Relaxed crystal structures

CuHg3Te4 (P-43m), relaxed in r2SCAN:
{"group": "P-43m", "cell": {"a": 6.369}, "sites": [["Cu", "1a", 0, 0, 0], ["Hg", "3c", 0, 0.5, 0.5], ["Te", "4e", 0.2326, 0.2326, 0.2326]]}

Tl2Hg3Te4 (C2/c), relaxed in r2SCAN:
{"group": "C2/c", "cell": {"a": 12.589, "b": 7.481, "c": 13.172, "beta": 94.41}, "sites": [["Hg", "4e", 0, 0.9693, 0.25], ["Hg", "8f", 0.9214, 0.4732, 0.3452], ["Tl", "8f", 0.2574, 0.4871, 0.4475], ["Te", "8f", 0.182, 0.2072, 0.255], ["Te", "8f", 0.0095, 0.7641, 0.4333]]}

Hg2SiTe4 (I-4), relaxed in r2SCAN:
{"group": "I-4", "cell": {"a": 6.137, "c": 12.278}, "sites": [["Si", "2a", 0, 0, 0], ["Hg", "2b", 0, 0, 0.5], ["Hg", "2c", 0, 0.5, 0.25], ["Te", "8g", 0.2554, 0.1958, 0.1296]]}

Hg5Ga2Si2Te11 (P1), relaxed in r2SCAN:
{"group": "P1", "cell": {"a": 8.692, "b": 9.482, "c": 9.886, "alpha": 84.11, "beta": 62.38, "gamma": 102.24}, "sites": [["Hg", "1a", 0, 0, 0], ["Hg", "1a", 0.4494, 0.8641, 0.5252], ["Hg", "1a", 0.9462, 0.542, 0.8571], ["Hg", "1a", 0.6973, 0.5191, 0.3577], ["Hg", "1a", 0.9493, 0.8628, 0.5174], ["Ga", "1a", 0.1978, 0.5372, 0.36], ["Ga", "1a", 0.472, 0.5527, 0.8544], ["Si", "1a", 0.6974, 0.2127, 0.7018], ["Si", "1a", 0.4686, 0.2103, 0.1717], ["Te", "1a", 0.2662, 0.3641, 0.1444], ["Te", "1a", 0.517, 0.7054, 0.2903], ["Te", "1a", 0.7687, 0.0797, 0.4826], ["Te", "1a", 1.0159, 0.3512, 0.6436], ["Te", "1a", 0.2655, 0.7141, 0.841], ["Te", "1a", 0.5195, 0.0441, 0.977], ["Te", "1a", 0.7708, 0.3265, 0.1454], ["Te", "1a", 0.04, 0.7085, 0.2799], ["Te", "1a", 0.281, 0.074, 0.455], ["Te", "1a", 0.4884, 0.3548, 0.6793], ["Te", "1a", 0.7528, 0.7349, 0.8385]]}

Hg6Si3Te11 (P1), relaxed in r2SCAN:
{"group": "P1", "cell": {"a": 8.843, "b": 9.304, "c": 10.077, "alpha": 84.36, "beta": 61.29, "gamma": 102.87}, "sites": [["Hg", "1a", 0, 0, 0], ["Hg", "1a", 0.4034, 0.7559, 0.5633], ["Hg", "1a", 0.9253, 0.4985, 0.876], ["Hg", "1a", 0.6623, 0.4826, 0.3815], ["Hg", "1a", 0.1877, 0.5104, 0.3741], ["Hg", "1a", 0.4565, 0.5174, 0.8597], ["Si", "1a", 0.9383, 0.8475, 0.5324], ["Si", "1a", 0.6872, 0.1681, 0.7231], ["Si", "1a", 0.4262, 0.1693, 0.188], ["Te", "1a", 0.2295, 0.3136, 0.1629], ["Te", "1a", 0.5372, 0.6963, 0.2812], ["Te", "1a", 0.7516, 0.0155, 0.5117], ["Te", "1a", 0.9963, 0.3035, 0.6729], ["Te", "1a", 0.2224, 0.6901, 0.8749], ["Te", "1a", 0.4881, -0.0034, 0.9981], ["Te", "1a", 0.7235, 0.2832, 0.1719], ["Te", "1a", -0.003, 0.7037, 0.3225], ["Te", "1a", 0.2474, 0.0121, 0.4717], ["Te", "1a", 0.4789, 0.292, 0.6835], ["Te", "1a", 0.7739, 0.7225, 0.8197]]}

Mg2Hg4Si3Te11 (P1), relaxed in r2SCAN:
{"group": "P1", "cell": {"a": 8.805, "b": 9.304, "c": 10.031, "alpha": 84.07, "beta": 61.51, "gamma": 102.54}, "sites": [["Hg", "1a", 0, 0, 0], ["Hg", "1a", 0.4111, 0.7475, 0.5594], ["Hg", "1a", 0.9293, 0.4926, 0.8707], ["Mg", "1a", 0.6808, 0.4859, 0.3681], ["Hg", "1a", 0.1921, 0.503, 0.3722], ["Mg", "1a", 0.4561, 0.5112, 0.8579], ["Si", "1a", 0.9389, 0.8432, 0.528], ["Si", "1a", 0.6874, 0.1648, 0.7181], ["Si", "1a", 0.4277, 0.1642, 0.1838], ["Te", "1a", 0.2352, 0.3126, 0.154], ["Te", "1a", 0.5413, 0.6889, 0.2765], ["Te", "1a", 0.7532, 0.0132, 0.5053], ["Te", "1a", 0.9976, 0.2954, 0.6699], ["Te", "1a", 0.2252, 0.6822, 0.8723], ["Te", "1a", 0.4933, 0.9929, 0.9927], ["Te", "1a", 0.7227, 0.2816, 0.1712], ["Te", "1a", 1.0023, 0.7001, 0.316], ["Te", "1a", 0.2484, 0.0054, 0.468], ["Te", "1a", 0.4896, 0.2996, 0.672], ["Te", "1a", 0.7729, 0.7155, 0.8148]]}

MgHgSiTe4 (I-4), no spin, relaxed in r2SCAN:
{"group": "I-4", "cell": {"a": 6.153, "c": 12.187}, "sites": [["Si", "2a", 0, 0, 0], ["Hg", "2b", 0, 0, 0.5], ["Mg", "2c", 0, 0.5, 0.25], ["Te", "8g", 0.2495, 0.2007, 0.1305]]}

BaHg2InTe4 (P222), relaxed in r2SCAN:
{"group": "P222", "cell": {"a": 8.755, "b": 8.806, "c": 7.352}, "sites": [["Hg", "1a", 0, 0, 0], ["Hg", "1b", 0.5, 0, 0], ["Hg", "2p", 0.5, 0.1958, 0.5], ["Ba", "1d", 0, 0, 0.5], ["Ba", "1e", 0.5, 0.5, 0], ["In", "1c", 0, 0.5, 0], ["In", "1g", 0, 0.5, 0.5], ["Te", "4u", 0.3049, 0.1851, 0.2243], ["Te", "4u", 0.826, 0.3268, 0.2526]]}

SrHg2InTe4 (P222), relaxed in r2SCAN:
{"group": "P222", "cell": {"a": 8.647, "b": 8.547, "c": 7.335}, "sites": [["Hg", "1a", 0, 0, 0], ["Hg", "1b", 0.5, 0, 0], ["Hg", "2p", 0.5, 0.2023, 0.5], ["Sr", "1d", 0, 0, 0.5], ["Sr", "1e", 0.5, 0.5, 0], ["In", "1c", 0, 0.5, 0], ["In", "1g", 0, 0.5, 0.5], ["Te", "4u", 0.3032, 0.1913, 0.2233], ["Te", "4u", 0.8238, 0.3208, 0.2537]]}

Ba2Hg7Te8 (P422), relaxed in r2SCAN:
{"group": "P422", "cell": {"a": 8.796, "c": 7.557}, "sites": [["Hg", "1a", 0, 0, 0], ["Hg", "2e", 0.5, 0, 0], ["Hg", "4m", 0.1846, 0.5, 0.5], ["Ba", "1b", 0, 0, 0.5], ["Ba", "1c", 0.5, 0.5, 0], ["Te", "8p", 0.3077, 0.1827, 0.2286]]}

Hg6Si3Te11 (P1), no spin, relaxed in r2SCAN:
{"group": "P1", "cell": {"a": 8.769, "b": 9.485, "c": 10.049, "alpha": 83.91, "beta": 63.12, "gamma": 104.12}, "sites": [["Hg", "1a", 0, 0, 0], ["Hg", "1a", 0.4348, 0.8388, 0.5325], ["Hg", "1a", 0.9675, 0.831, 0.5267], ["Hg", "1a", 0.6804, 0.5113, 0.4252], ["Hg", "1a", 0.2262, 0.5331, 0.3389], ["Hg", "1a", 0.4394, 0.4992, 0.8783], ["Si", "1a", 0.9216, 0.502, 0.8715], ["Si", "1a", 0.6757, 0.1737, 0.7357], ["Si", "1a", 0.4474, 0.1784, 0.1829], ["Te", "1a", 0.224, 0.3005, 0.1777], ["Te", "1a", 0.5562, 0.7, 0.2963], ["Te", "1a", 0.7525, 0.0301, 0.5334], ["Te", "1a", 0.9888, 0.3385, 0.6798], ["Te", "1a", 0.2119, 0.6672, 0.8485], ["Te", "1a", 0.4956, 0.0008, 1.0044], ["Te", "1a", 0.7543, 0.3323, 0.143], ["Te", "1a", 0.033, 0.702, 0.2828], ["Te", "1a", 0.2902, 0.0601, 0.4682], ["Te", "1a", 0.4649, 0.2907, 0.6934], ["Te", "1a", 0.7674, 0.689, 0.8467]]}
